Relaxed structures: YFe4Sn6

The outermost plane of Sn on both faces of a (001) film of YFe4Sn6 was replaced by Si, Ge or Pb. The film has 22 atoms in its cell. They relaxed, at the in-plane lattice that an earlier step gave it.

A (001) film of YFe4Sn6, about 9 Å thick (on the ordered crystal's own axes), spin-polarized, relaxed in PBEsol:
22
Lattice="6.5862 0 0 0 6.5862 0 0 0 21.6194" pbc="T T F"
Sn 5.496 1.09 6.172
Sn 1.09 5.496 6.172
Fe 0.977 0.977 7.927
Fe 5.609 5.609 7.927
Sn 3.293 0 8.024
Sn 0 3.293 8.024
Y 3.293 3.293 8.402
Fe 5.555 1.031 9.084
Fe 1.031 5.555 9.084
Sn 1.244 1.244 10.483
Sn 5.342 5.342 10.483
Sn 4.537 2.049 11.136
Sn 2.049 4.537 11.136
Fe 2.262 2.262 12.536
Fe 4.324 4.324 12.536
Y 0 0 13.217
Sn 3.293 0 13.596
Sn 0 3.293 13.596
Fe 4.27 2.316 13.692
Fe 2.316 4.27 13.692
Sn 2.203 2.203 15.447
Sn 4.383 4.383 15.447

A (001) film of YFe4Sn6, about 9 Å thick (on the ordered crystal's own axes), with Si for the outermost Sn, spin-polarized, relaxed in PBEsol:
22
Lattice="6.5862 0 0 0 6.5862 0 0 0 22.2705" pbc="T T F"
Si 5.667 0.92 6.94
Si 0.92 5.667 6.94
Sn 3.293 0 8.264
Fe 1.022 1.022 8.254
Sn 0 3.293 8.264
Fe 5.564 5.564 8.254
Y 3.293 3.293 8.751
Fe 5.575 1.011 9.41
Fe 1.011 5.575 9.41
Sn 1.264 1.264 10.807
Sn 5.323 5.323 10.807
Sn 4.557 2.029 11.463
Sn 2.029 4.557 11.463
Fe 2.282 2.282 12.86
Fe 4.304 4.304 12.86
Y 0 0 13.52
Sn 3.293 0 14.007
Fe 4.315 2.271 14.016
Sn 0 3.293 14.007
Fe 2.271 4.315 14.016
Si 2.374 2.374 15.331
Si 4.213 4.213 15.331

A (001) film of YFe4Sn6, about 9 Å thick (on the ordered crystal's own axes), with Ge for the outermost Sn, spin-polarized, relaxed in PBEsol:
22
Lattice="6.5862 0 0 0 6.5862 0 0 0 22.2705" pbc="T T F"
Ge 5.617 0.969 6.758
Ge 0.969 5.617 6.758
Fe 1.002 1.002 8.247
Fe 5.584 5.584 8.247
Sn 3.293 0 8.286
Sn 0 3.293 8.286
Y 3.293 3.293 8.782
Fe 5.573 1.013 9.41
Fe 1.013 5.573 9.41
Sn 1.27 1.27 10.798
Sn 5.316 5.316 10.798
Sn 4.563 2.023 11.472
Sn 2.023 4.563 11.472
Fe 2.28 2.28 12.861
Fe 4.306 4.306 12.861
Y 0 0 13.488
Sn 3.293 0 13.985
Fe 4.295 2.291 14.023
Sn 0 3.293 13.985
Fe 2.291 4.295 14.023
Ge 2.324 2.324 15.513
Ge 4.262 4.262 15.513

A (001) film of YFe4Sn6, about 9 Å thick (on the ordered crystal's own axes), with Pb for the outermost Sn, spin-polarized, relaxed in PBEsol:
22
Lattice="6.5862 0 0 0 6.5862 0 0 0 22.2705" pbc="T T F"
Pb 5.446 1.14 6.359
Pb 1.14 5.446 6.359
Fe 0.953 0.953 8.251
Fe 5.633 5.633 8.251
Sn 3.293 0 8.357
Sn 0 3.293 8.357
Y 3.293 3.293 8.763
Fe 5.525 1.061 9.4
Fe 1.061 5.525 9.4
Sn 1.229 1.229 10.797
Sn 5.357 5.357 10.797
Sn 4.522 2.064 11.473
Sn 2.064 4.522 11.473
Fe 2.232 2.232 12.87
Fe 4.354 4.354 12.87
Y 0 0 13.508
Sn 3.293 0 13.913
Sn 0 3.293 13.913
Fe 4.246 2.34 14.019
Fe 2.34 4.246 14.019
Pb 2.153 2.153 15.912
Pb 4.434 4.434 15.912
